Relaxed structures from a DFT study of interstitial Cu at the triple Shockley stacking fault (5,3) on (0001) in SiC (P63mc); 4H polytype

They can include metastable forms, forms that only their symmetry keeps from distorting, and reference structures, such as a clean host or a free molecule. Many lattices were held, and may come from another functional. Learned potentials proposed many of the starting structures, and made any amorphous part.

A periodic cell with the fault and a point defect at one site (144 C, 1 Cu and 144 Si atoms, charge +1), relaxed in r2SCAN:
289
Lattice="9.2277 -5.3276 0 0 10.6552 0 -1.538 -0.8879 30.1988" pbc="T T T"
Si 4.614 -2.665 0.01
Si 7.69 -2.665 0.01
Si 0 -0.001 0.01
Si 3.076 -0.001 0.01
Si 6.152 -0.001 0.01
Si 1.538 2.663 0.01
Si 4.614 2.663 0.01
Si 7.69 2.663 0.01
Si 0 5.327 0.01
Si 3.076 5.327 0.01
Si 6.152 5.326 0.01
Si 1.538 7.99 0.01
C 4.614 -2.665 1.9
C 7.69 -2.665 1.9
C 0 -0.001 1.9
C 3.076 -0.001 1.9
C 6.152 -0.001 1.9
C 1.538 2.663 1.9
C 4.614 2.663 1.9
C 7.69 2.663 1.9
C 0 5.326 1.9
C 3.076 5.326 1.9
C 6.152 5.326 1.9
C 1.538 7.99 1.9
Si 6.152 -3.553 2.521
Si 1.538 -0.889 2.521
Si 4.614 -0.889 2.521
Si 7.69 -0.889 2.521
Si 0 1.775 2.521
Si 3.076 1.775 2.521
Si 6.152 1.775 2.521
Si 1.538 4.439 2.521
Si 4.614 4.438 2.521
Si 7.69 4.438 2.521
Si 0 7.102 2.521
Si 3.076 7.102 2.521
C 6.152 -3.553 4.407
C 1.538 -0.89 4.407
C 4.614 -0.89 4.408
C 7.69 -0.889 4.407
C 0 1.775 4.407
C 3.076 1.774 4.407
C 6.152 1.774 4.407
C 1.538 4.438 4.408
C 4.614 4.438 4.407
C 7.689 4.438 4.407
C 0 7.102 4.407
C 3.076 7.102 4.407
Si 7.69 -4.441 5.032
Si 3.076 -1.778 5.033
Si 6.152 -1.777 5.033
Si 1.537 0.886 5.033
Si 4.614 0.886 5.033
Si 7.689 0.887 5.033
Si 0 3.55 5.034
Si 3.076 3.55 5.033
Si 6.151 3.55 5.033
Si 1.538 6.214 5.033
Si 4.614 6.214 5.033
Si 0 8.878 5.032
C 7.69 -4.442 6.926
C 3.076 -1.778 6.928
C 6.152 -1.778 6.928
C 1.537 0.886 6.926
C 4.613 0.886 6.927
C 7.689 0.887 6.927
C 3.075 3.55 6.928
C 6.151 3.55 6.928
C 0 3.55 6.928
C 1.538 6.214 6.928
C 4.614 6.213 6.928
C 0 8.878 6.926
Si 6.153 -3.554 7.543
Si 1.538 -0.89 7.544
Si 4.614 -0.89 7.545
Si 7.689 -0.889 7.545
Si 0 1.774 7.544
Si 3.074 1.773 7.543
Si 6.151 1.774 7.545
Si 1.538 4.439 7.545
Si 4.613 4.438 7.545
Si 7.69 4.438 7.544
Si 0 7.104 7.543
Si 3.076 7.101 7.545
C 6.155 -3.555 9.433
C 1.538 -0.889 9.435
C 4.616 -0.891 9.436
C 7.69 -0.887 9.437
C 0 1.775 9.435
C 3.073 1.773 9.433
C 6.15 1.774 9.436
C 1.538 4.441 9.436
C 4.612 4.437 9.436
C 7.69 4.438 9.435
C 0 7.106 9.433
C 3.078 7.101 9.437
Si 4.62 -2.668 10.05
Si 7.691 -2.663 10.051
Si 0 -0.001 10.053
Si 3.077 -0.003 10.052
Si 6.152 -0.001 10.058
Si 1.537 2.664 10.052
Si 4.608 2.659 10.05
Si 7.688 2.663 10.051
Si 0 5.333 10.05
Si 3.076 5.326 10.058
Si 6.151 5.325 10.051
Si 1.54 7.99 10.052
C 4.629 -2.673 11.942
C 7.694 -2.66 11.947
C 0.001 -0.001 11.949
C 3.079 -0.006 11.947
C 1.535 2.668 11.947
C 4.6 2.655 11.942
C 7.685 2.664 11.947
C 0.001 5.344 11.942
C 6.151 5.321 11.947
C 1.545 7.992 11.947
C 6.153 -0.001 11.954
C 3.077 5.327 11.954
Si 3.097 -1.788 12.54
Si 6.133 3.54 12.54
Si 0.001 3.574 12.54
Si 7.688 -4.439 12.557
Si 6.158 -1.776 12.573
Si 1.542 0.889 12.557
Si 4.612 0.882 12.573
Si 7.687 0.892 12.573
Si 3.071 3.552 12.573
Si 1.542 6.219 12.573
Si 4.617 6.21 12.573
Si 0.001 8.876 12.557
C 7.668 -4.427 14.446
C 3.162 -1.825 14.435
C 1.562 0.901 14.446
C 6.069 3.502 14.434
C 0.001 3.65 14.434
C 0.002 8.852 14.446
C 6.169 -1.776 14.47
C 4.608 0.874 14.47
C 7.683 0.901 14.47
C 3.062 3.552 14.47
C 1.548 6.229 14.47
C 4.623 6.202 14.47
Si 1.694 -0.977 15.028
Si 0.001 1.954 15.028
Si 7.537 4.35 15.028
Si 6.146 -3.548 15.104
Si 4.649 -0.891 15.103
Si 7.677 -0.858 15.104
Si 6.135 1.748 15.103
Si 3.085 1.78 15.104
Si 4.582 4.437 15.104
Si 1.554 4.47 15.104
Si 0.002 7.095 15.104
Si 3.096 7.075 15.104
Cu 0.002 0 15.761
C 6.156 -3.553 16.993
C 1.567 -0.903 17.014
C 4.621 -0.891 16.989
C 7.691 -0.882 16.989
C 0.002 1.807 17.014
C 3.076 1.775 16.993
C 6.148 1.772 16.989
C 1.54 4.446 16.989
C 4.61 4.437 16.989
C 7.665 4.424 17.014
C 0.002 7.106 16.993
C 3.083 7.1 16.989
Si 4.618 -2.665 17.631
Si 7.683 -2.652 17.637
Si 3.092 0.002 17.638
Si 6.154 0 17.632
Si 1.549 2.675 17.637
Si 4.614 2.663 17.631
Si 7.686 2.65 17.637
Si 0.002 5.33 17.631
Si 3.078 5.328 17.632
Si 6.139 5.329 17.637
Si 1.546 7.978 17.638
Si 0.002 0 17.837
C 4.616 -2.664 19.52
C 7.69 -2.663 19.527
C 3.079 0 19.527
C 6.154 0 19.52
C 1.541 2.665 19.527
C 4.616 2.664 19.52
C 7.691 2.662 19.527
C 0.002 5.328 19.52
C 3.078 5.328 19.52
C 6.152 5.328 19.527
C 1.54 7.99 19.527
C 0.002 0 19.634
Si 6.151 -3.551 20.158
Si 1.564 -0.902 20.188
Si 4.619 -0.889 20.156
Si 7.691 -0.885 20.155
Si 0.001 1.803 20.188
Si 3.08 1.777 20.158
Si 6.151 1.774 20.156
Si 1.54 4.443 20.156
Si 4.612 4.438 20.155
Si 7.667 4.426 20.188
Si 0.002 7.101 20.158
Si 3.08 7.101 20.156
C 6.152 -3.552 22.037
C 4.616 -0.89 22.036
C 7.691 -0.887 22.036
C 3.077 1.775 22.037
C 6.151 1.775 22.036
C 1.538 4.441 22.036
C 4.613 4.438 22.036
C 0.001 7.103 22.037
C 3.078 7.102 22.036
C 1.545 -0.892 22.055
C 0.001 1.783 22.055
C 7.684 4.435 22.055
Si 7.687 -4.439 22.676
Si 3.083 -1.78 22.676
Si 6.154 -1.776 22.668
Si 1.542 0.889 22.676
Si 4.614 0.886 22.668
Si 7.689 0.888 22.669
Si 6.146 3.547 22.676
Si 0.001 3.559 22.676
Si 3.075 3.551 22.668
Si 1.54 6.216 22.668
Si 4.615 6.214 22.668
Si 0.001 8.875 22.676
C 6.153 -1.777 24.548
C 4.614 0.887 24.548
C 7.689 0.888 24.549
C 3.075 3.551 24.548
C 1.538 6.215 24.548
C 4.614 6.214 24.548
C 7.689 -4.44 24.553
C 3.079 -1.778 24.553
C 1.539 0.887 24.553
C 6.149 3.549 24.553
C 0 3.554 24.553
C 0 8.878 24.553
Si 4.616 -2.666 25.185
Si 7.69 -2.663 25.185
Si 0 -0.001 25.185
Si 3.077 -0.002 25.185
Si 6.152 -0.001 25.183
Si 1.538 2.664 25.185
Si 4.612 2.662 25.185
Si 7.689 2.662 25.185
Si 0 5.329 25.185
Si 3.076 5.327 25.183
Si 6.151 5.326 25.185
Si 1.539 7.99 25.185
C 4.615 -2.665 27.071
C 7.69 -2.664 27.071
C 0 -0.001 27.071
C 3.076 -0.001 27.071
C 6.152 -0.001 27.07
C 1.538 2.663 27.071
C 4.613 2.662 27.071
C 7.689 2.663 27.071
C 0 5.328 27.071
C 3.076 5.327 27.07
C 6.152 5.326 27.071
C 1.538 7.99 27.071
Si 7.69 -4.441 27.696
Si 3.077 -1.777 27.696
Si 6.152 -1.777 27.696
Si 1.538 0.887 27.696
Si 4.614 0.887 27.696
Si 7.69 0.887 27.696
Si 0 3.551 27.696
Si 3.076 3.551 27.696
Si 6.151 3.55 27.696
Si 1.538 6.215 27.696
Si 4.614 6.214 27.696
Si 0 8.878 27.696
C 7.69 -4.441 29.579
C 3.076 -1.777 29.579
C 6.152 -1.777 29.579
C 1.538 0.887 29.578
C 4.614 0.887 29.579
C 7.69 0.887 29.579
C 0 3.551 29.579
C 3.076 3.551 29.579
C 6.152 3.55 29.579
C 1.538 6.214 29.579
C 4.614 6.214 29.579
C 0 8.878 29.579

A periodic cell with the fault and a point defect at one site (144 C, 1 Cu and 144 Si atoms, charge +1), relaxed in r2SCAN:
289
Lattice="9.2277 -5.3276 0 0 10.6552 0 -1.538 -0.8879 30.1988" pbc="T T T"
Si 4.615 -2.661 0.016
Si 7.691 -2.663 0.017
Si 0 0 0.016
Si 3.071 -0.013 0.023
Si 6.159 -0.013 0.022
Si 1.525 2.666 0.023
Si 7.706 2.666 0.022
Si 0.003 5.327 0.016
Si 3.069 5.34 0.022
Si 6.162 5.34 0.022
Si 1.539 7.992 0.017
Si 4.615 2.664 0.231
C 4.616 -2.662 1.906
C 7.692 -2.662 1.905
C 0.002 0.001 1.906
C 3.078 0 1.913
C 6.155 0 1.913
C 1.539 2.666 1.913
C 7.694 2.666 1.913
C 0.003 5.329 1.905
C 3.077 5.33 1.913
C 6.155 5.33 1.913
C 1.541 7.993 1.905
C 4.616 2.665 2.025
Si 6.155 -3.547 2.541
Si 1.538 -0.889 2.541
Si 4.616 -0.889 2.543
Si 7.695 -0.889 2.541
Si -0.001 1.776 2.541
Si 1.538 4.443 2.543
Si 7.695 4.442 2.543
Si 0.006 7.104 2.541
Si 3.078 7.109 2.541
Si 3.053 1.763 2.575
Si 6.179 1.763 2.574
Si 4.616 4.47 2.574
C 6.154 -3.548 4.421
C 1.539 -0.887 4.421
C 4.616 -0.886 4.422
C 7.694 -0.887 4.421
C 0.001 1.776 4.421
C 3.071 1.773 4.44
C 6.161 1.774 4.44
C 1.54 4.441 4.422
C 4.616 4.449 4.44
C 7.692 4.441 4.422
C 0.004 7.104 4.421
C 3.079 7.107 4.421
Si 7.691 -4.438 5.059
Si 3.077 -1.774 5.059
Si 6.155 -1.773 5.059
Si 1.533 0.885 5.067
Si 4.616 0.886 5.066
Si 7.699 0.886 5.067
Si 0.003 3.552 5.059
Si 3.075 3.555 5.066
Si 6.157 3.555 5.066
Si 1.542 6.218 5.059
Si 4.616 6.225 5.067
Si 0.002 8.88 5.059
C 7.69 -4.439 6.945
C 3.077 -1.774 6.945
C 6.154 -1.774 6.945
C 1.536 0.887 6.95
C 4.615 0.888 6.949
C 7.694 0.887 6.95
C 0.002 3.552 6.945
C 3.077 3.553 6.949
C 6.154 3.553 6.949
C 1.54 6.217 6.945
C 4.615 6.22 6.95
C 0.001 8.879 6.945
Si 6.154 -3.55 7.575
Si 1.538 -0.888 7.575
Si 4.615 -0.888 7.574
Si 7.692 -0.888 7.575
Si 0 1.776 7.575
Si 3.076 1.776 7.575
Si 6.154 1.776 7.575
Si 1.539 4.441 7.574
Si 4.615 4.442 7.575
Si 7.692 4.441 7.574
Si 0.003 7.104 7.575
Si 3.077 7.106 7.575
C 6.153 -3.551 9.455
C 1.538 -0.888 9.455
C 4.615 -0.888 9.455
C 7.691 -0.888 9.455
C 0 1.777 9.455
C 3.076 1.776 9.455
C 6.153 1.776 9.455
C 1.538 4.44 9.455
C 4.615 4.441 9.455
C 7.691 4.44 9.455
C 0.001 7.104 9.455
C 3.076 7.104 9.455
Si 4.615 -2.663 10.083
Si 7.69 -2.663 10.083
Si 0.001 0.001 10.083
Si 3.077 0 10.082
Si 6.153 0 10.082
Si 1.538 2.664 10.082
Si 4.615 2.664 10.082
Si 7.691 2.664 10.082
Si 0.001 5.328 10.083
Si 3.076 5.328 10.082
Si 6.153 5.328 10.082
Si 1.539 7.992 10.083
C 4.614 -2.664 11.966
C 7.69 -2.664 11.966
C 0.001 0 11.966
C 3.076 0 11.966
C 6.152 0 11.966
C 1.538 2.664 11.966
C 4.614 2.664 11.966
C 7.69 2.664 11.966
C 0 5.328 11.966
C 3.076 5.328 11.966
C 6.152 5.328 11.966
C 1.538 7.992 11.966
Si 7.69 -4.439 12.591
Si 3.076 -1.776 12.591
Si 6.152 -1.776 12.591
Si 1.538 0.888 12.591
Si 4.614 0.888 12.591
Si 7.69 0.888 12.591
Si 0 3.552 12.591
Si 3.076 3.552 12.591
Si 6.152 3.552 12.591
Si 1.538 6.216 12.591
Si 4.614 6.216 12.591
Si 0 8.88 12.591
C 7.69 -4.44 14.476
C 3.076 -1.776 14.476
C 6.152 -1.776 14.476
C 1.538 0.888 14.476
C 4.614 0.888 14.476
C 7.69 0.888 14.476
C 0 3.551 14.476
C 3.076 3.551 14.476
C 6.152 3.551 14.476
C 1.538 6.215 14.476
C 4.614 6.215 14.476
C 0 8.879 14.476
Si 6.152 -3.552 15.099
Si 1.538 -0.888 15.099
Si 4.614 -0.888 15.099
Si 7.69 -0.888 15.098
Si 0 1.776 15.099
Si 3.076 1.776 15.099
Si 6.152 1.776 15.099
Si 1.538 4.439 15.099
Si 4.614 4.439 15.098
Si 7.69 4.439 15.099
Si 0 7.103 15.099
Si 3.076 7.103 15.098
C 6.152 -3.552 16.985
C 1.538 -0.888 16.986
C 4.614 -0.888 16.986
C 7.689 -0.888 16.985
C 0 1.775 16.986
C 3.076 1.775 16.986
C 6.151 1.775 16.986
C 1.538 4.439 16.986
C 4.614 4.439 16.985
C 7.69 4.439 16.985
C 0 7.103 16.985
C 3.076 7.103 16.985
Si 4.613 -2.664 17.61
Si 7.69 -2.664 17.61
Si 0 0 17.611
Si 3.076 0 17.611
Si 6.151 0 17.611
Si 1.538 2.663 17.611
Si 4.613 2.663 17.611
Si 7.689 2.663 17.61
Si 0 5.327 17.61
Si 3.076 5.327 17.611
Si 6.151 5.327 17.61
Si 1.538 7.991 17.61
C 4.613 -2.664 19.504
C 7.689 -2.665 19.504
C -0.001 -0.001 19.505
C 3.075 -0.001 19.506
C 6.151 -0.001 19.505
C 1.537 2.663 19.506
C 4.613 2.663 19.506
C 7.688 2.663 19.504
C -0.001 5.326 19.504
C 3.075 5.326 19.505
C 6.15 5.326 19.504
C 1.537 7.991 19.504
Si 6.151 -3.553 20.118
Si 1.537 -0.889 20.122
Si 4.613 -0.889 20.122
Si 7.689 -0.889 20.12
Si -0.001 1.775 20.122
Si 3.075 1.775 20.124
Si 6.151 1.775 20.122
Si 1.537 4.439 20.122
Si 4.613 4.439 20.122
Si 7.688 4.439 20.121
Si -0.001 7.102 20.118
Si 3.075 7.102 20.12
C 6.15 -3.553 22.007
C 1.536 -0.89 22.014
C 4.613 -0.89 22.014
C 7.688 -0.889 22.011
C -0.003 1.775 22.014
C 3.074 1.775 22.019
C 6.151 1.775 22.014
C 1.536 4.439 22.014
C 4.613 4.439 22.014
C 7.689 4.439 22.011
C -0.001 7.102 22.007
C 3.075 7.102 22.011
Si 7.685 -4.44 22.627
Si 3.075 -1.78 22.631
Si 6.151 -1.78 22.627
Si 1.534 0.885 22.631
Si 4.615 0.885 22.631
Si 7.692 0.888 22.627
Si -0.004 3.552 22.631
Si 3.075 3.553 22.631
Si 6.153 3.552 22.631
Si 1.534 6.217 22.627
Si 4.615 6.217 22.627
Si -0.002 8.875 22.627
C 7.682 -4.44 24.519
C 3.075 -1.78 24.523
C 6.155 -1.783 24.519
C 1.531 0.884 24.53
C 4.619 0.884 24.53
C 7.697 0.888 24.519
C -0.004 3.553 24.523
C 3.075 3.558 24.53
C 6.154 3.553 24.523
C 1.533 6.222 24.519
C 4.618 6.222 24.519
C -0.004 8.872 24.519
Si -0.021 -0.012 25.123
Si 3.075 -0.007 25.139
Si 6.172 -0.012 25.123
Si 1.532 2.667 25.139
Si 4.619 2.667 25.139
Si 3.076 5.351 25.123
Si 4.616 -2.66 25.152
Si 7.691 -2.668 25.152
Si 7.687 2.66 25.152
Si 0.004 5.327 25.152
Si 6.147 5.327 25.152
Si 1.535 7.995 25.152
C -0.082 -0.047 27.021
C 3.077 -0.027 27.033
C 6.235 -0.048 27.021
C 1.515 2.678 27.033
C 4.638 2.678 27.033
C 3.076 5.423 27.02
C 4.623 -2.651 27.054
C 7.697 -2.677 27.054
C 7.684 2.651 27.054
C 0.015 5.329 27.054
C 6.138 5.329 27.054
C 1.53 8.004 27.054
Si 1.389 0.802 27.609
Si 4.764 0.801 27.609
Si 3.076 3.725 27.609
Si 7.658 -4.441 27.688
Si 3.077 -1.785 27.689
Si 6.17 -1.803 27.687
Si 7.723 0.886 27.687
Si -0.008 3.557 27.689
Si 6.161 3.557 27.689
Si 1.524 6.245 27.687
Si 4.629 6.245 27.687
Si -0.017 8.853 27.688
Cu 3.077 1.777 28.365
C 7.685 -4.442 29.573
C 3.077 -1.774 29.576
C 6.159 -1.779 29.572
C 1.512 0.873 29.599
C 4.642 0.873 29.599
C 7.697 0.886 29.572
C 0.003 3.552 29.576
C 3.077 3.584 29.598
C 6.152 3.552 29.576
C 1.539 6.223 29.572
C 4.616 6.223 29.572
C -0.004 8.876 29.573

A periodic cell with the fault and a point defect at one site (144 C, 1 Cu and 144 Si atoms, charge +1), relaxed in r2SCAN:
289
Lattice="9.2277 -5.3276 0 0 10.6552 0 -1.538 -0.8879 30.1988" pbc="T T T"
C 4.6 -2.664 1.891
C 7.608 -2.615 1.858
C -0.022 -0.013 1.871
C 3.101 -0.012 1.87
C 6.147 0.014 1.891
C 1.539 2.692 1.87
C 4.699 2.713 1.857
C 7.706 2.663 1.891
C -0.007 5.316 1.891
C 3.086 5.316 1.891
C 6.16 5.342 1.891
C 1.54 7.897 1.858
Si 9.079 -3.465 2.446
Si 3.228 1.863 2.445
Si 1.539 9.596 2.446
Si 6.121 -3.549 2.524
Si 4.623 -0.892 2.526
Si 7.673 -0.86 2.525
Si 6.186 1.778 2.524
Si 1.539 4.45 2.526
Si 7.683 4.435 2.526
Si 4.633 4.468 2.525
Si -0.013 7.075 2.525
Si 3.092 7.075 2.525
Cu 1.541 0.89 3.204
C 6.146 -3.549 4.409
C 1.538 -0.919 4.436
C 4.613 -0.887 4.413
C 7.685 -0.884 4.41
C -0.027 1.792 4.436
C 3.104 1.792 4.435
C 6.158 1.779 4.409
C 1.539 4.438 4.413
C 4.62 4.444 4.41
C 7.692 4.441 4.413
C 0 7.097 4.41
C 3.077 7.097 4.41
Si 7.676 -4.441 5.058
Si 3.085 -1.788 5.058
Si 6.15 -1.775 5.052
Si 4.629 0.887 5.058
Si 7.69 0.888 5.053
Si -0.006 3.565 5.058
Si 3.082 3.565 5.058
Si 6.154 3.553 5.052
Si 1.538 6.213 5.052
Si 4.614 6.216 5.053
Si -0.008 8.868 5.058
Si 1.538 0.888 5.268
C 7.687 -4.441 6.949
C 3.076 -1.778 6.949
C 6.151 -1.776 6.941
C 4.615 0.887 6.948
C 7.689 0.887 6.941
C -0.001 3.553 6.949
C 3.076 3.553 6.948
C 6.151 3.551 6.941
C 1.537 6.215 6.941
C 4.613 6.215 6.941
C -0.002 8.878 6.949
C 1.537 0.887 7.062
Si 6.148 -3.551 7.577
Si 1.537 -0.918 7.611
Si 4.615 -0.89 7.579
Si 7.686 -0.886 7.577
Si -0.026 1.79 7.611
Si 3.1 1.79 7.611
Si 6.154 1.777 7.577
Si 1.537 4.442 7.579
Si 4.616 4.441 7.577
Si 7.687 4.438 7.58
Si -0.001 7.099 7.577
Si 3.076 7.099 7.577
C 6.149 -3.552 9.458
C 1.537 -0.897 9.478
C 4.613 -0.889 9.459
C 7.687 -0.888 9.458
C -0.008 1.779 9.478
C 3.082 1.779 9.478
C 6.152 1.776 9.458
C 1.537 4.439 9.459
C 4.614 4.439 9.458
C 7.689 4.439 9.459
C -0.001 7.101 9.458
C 3.074 7.101 9.458
Si 4.612 -2.665 10.091
Si 7.682 -2.661 10.099
Si -0.004 -0.003 10.099
Si 3.078 -0.003 10.098
Si 6.15 0 10.091
Si 1.537 2.667 10.098
Si 4.62 2.667 10.099
Si 7.69 2.662 10.091
Si -0.002 5.326 10.091
Si 3.076 5.326 10.091
Si 6.151 5.328 10.091
Si 1.537 7.983 10.099
C 4.612 -2.664 11.971
C 7.686 -2.662 11.976
C -0.001 -0.001 11.976
C 3.076 -0.001 11.976
C 6.151 0 11.971
C 1.537 2.664 11.976
C 4.616 2.665 11.976
C 7.69 2.664 11.971
C -0.001 5.327 11.971
C 3.076 5.327 11.971
C 6.151 5.328 11.971
C 1.537 7.988 11.977
Si 7.688 -4.439 12.603
Si 3.075 -1.778 12.603
Si 6.149 -1.775 12.603
Si 1.537 0.888 12.604
Si 4.614 0.888 12.603
Si 7.689 0.888 12.601
Si -0.002 3.552 12.603
Si 3.076 3.552 12.603
Si 6.153 3.553 12.603
Si 1.537 6.213 12.603
Si 4.613 6.215 12.601
Si -0.001 8.878 12.603
C 7.689 -4.439 14.485
C 3.075 -1.776 14.485
C 6.15 -1.775 14.484
C 1.537 0.888 14.485
C 4.614 0.888 14.485
C 7.689 0.888 14.483
C -0.001 3.552 14.485
C 3.076 3.552 14.485
C 6.152 3.552 14.484
C 1.537 6.214 14.485
C 4.613 6.216 14.483
C 0 8.879 14.485
Si 6.151 -3.551 15.111
Si 1.538 -0.888 15.111
Si 4.613 -0.888 15.111
Si 7.689 -0.888 15.111
Si -0.001 1.776 15.111
Si 3.076 1.776 15.111
Si 6.152 1.776 15.111
Si 1.537 4.439 15.111
Si 4.614 4.44 15.111
Si 7.69 4.44 15.111
Si 0 7.103 15.111
Si 3.075 7.103 15.111
C 6.151 -3.551 16.993
C 1.538 -0.887 16.994
C 4.613 -0.887 16.994
C 7.689 -0.887 16.994
C 0 1.777 16.994
C 3.076 1.776 16.994
C 6.152 1.777 16.993
C 1.538 4.44 16.994
C 4.614 4.44 16.994
C 7.69 4.44 16.994
C 0 7.104 16.994
C 3.076 7.104 16.994
Si 4.614 -2.663 17.623
Si 7.689 -2.663 17.623
Si 0 0.001 17.623
Si 3.076 0 17.623
Si 6.151 0.001 17.623
Si 1.538 2.664 17.623
Si 4.614 2.664 17.623
Si 7.69 2.664 17.623
Si 0 5.328 17.623
Si 3.076 5.328 17.623
Si 6.152 5.328 17.623
Si 1.538 7.992 17.623
C 4.614 -2.663 19.514
C 7.69 -2.663 19.514
C 0 0.001 19.514
C 3.076 0.001 19.514
C 6.152 0.001 19.513
C 1.538 2.665 19.514
C 4.614 2.664 19.513
C 7.69 2.665 19.514
C 0 5.328 19.514
C 3.076 5.328 19.513
C 6.152 5.328 19.514
C 1.538 7.992 19.514
Si 6.152 -3.551 20.134
Si 1.538 -0.887 20.135
Si 4.614 -0.887 20.134
Si 7.69 -0.887 20.134
Si 0 1.776 20.135
Si 3.076 1.776 20.134
Si 6.152 1.777 20.134
Si 1.538 4.44 20.134
Si 4.614 4.44 20.134
Si 7.69 4.44 20.135
Si 0 7.104 20.134
Si 3.076 7.104 20.134
C 6.152 -3.552 22.021
C 1.537 -0.888 22.022
C 4.614 -0.888 22.021
C 7.69 -0.887 22.021
C 0 1.776 22.022
C 3.075 1.776 22.021
C 6.151 1.776 22.021
C 1.538 4.44 22.021
C 4.613 4.44 22.021
C 7.69 4.44 22.022
C 0 7.104 22.021
C 3.076 7.104 22.021
Si 7.69 -4.439 22.643
Si 3.076 -1.776 22.642
Si 6.152 -1.776 22.642
Si 1.537 0.888 22.643
Si 4.613 0.888 22.641
Si 7.69 0.889 22.642
Si 0 3.552 22.642
Si 3.075 3.552 22.642
Si 6.152 3.552 22.642
Si 1.538 6.216 22.642
Si 4.614 6.216 22.642
Si 0 8.88 22.643
C 7.69 -4.439 24.533
C 3.076 -1.775 24.531
C 6.153 -1.776 24.53
C 1.538 0.888 24.533
C 4.614 0.888 24.53
C 7.69 0.889 24.53
C 0 3.552 24.531
C 3.076 3.552 24.53
C 6.152 3.552 24.531
C 1.538 6.217 24.53
C 4.615 6.216 24.53
C 0 8.88 24.533
Si 4.615 -2.663 25.154
Si 7.691 -2.663 25.155
Si 0 0 25.158
Si 3.077 0 25.155
Si 6.152 0.001 25.151
Si 1.538 2.665 25.156
Si 4.614 2.664 25.154
Si 7.69 2.664 25.156
Si 0.001 5.329 25.154
Si 3.076 5.328 25.151
Si 6.152 5.328 25.155
Si 1.539 7.992 25.155
C 4.616 -2.663 27.05
C 6.153 0.001 27.046
C 4.614 2.664 27.05
C 0.002 5.33 27.05
C 3.077 5.329 27.046
C 7.691 -2.662 27.053
C 0.001 0.001 27.058
C 3.078 0.001 27.053
C 1.539 2.666 27.053
C 7.69 2.664 27.053
C 6.152 5.328 27.053
C 1.54 7.992 27.053
Si 7.689 -4.438 27.668
Si 3.08 -1.776 27.667
Si 6.152 -1.772 27.663
Si 1.541 0.89 27.667
Si 4.619 0.888 27.663
Si 7.689 0.886 27.663
Si 0.001 3.555 27.667
Si 3.078 3.556 27.663
Si 6.151 3.551 27.667
Si 1.542 6.214 27.663
Si 4.612 6.216 27.663
Si 0.001 8.878 27.668
C 7.686 -4.435 29.565
C 3.081 -1.777 29.559
C 6.15 -1.768 29.555
C 1.546 0.893 29.565
C 4.624 0.888 29.555
C 7.687 0.883 29.555
C 0.002 3.556 29.559
C 3.081 3.56 29.555
C 6.151 3.551 29.559
C 1.544 6.21 29.555
C 4.608 6.216 29.555
C 0.002 8.873 29.565
Si 6.133 -3.539 30.159
Si 1.546 -0.89 30.175
Si 4.614 -0.883 30.188
Si 7.689 -0.89 30.188
Si 0.002 1.783 30.175
Si 3.098 1.789 30.158
Si 6.158 1.777 30.189
Si 1.542 4.437 30.188
Si 4.618 4.444 30.188
Si 7.686 4.438 30.175
Si 0.002 7.082 30.159
Si 3.074 7.104 30.188
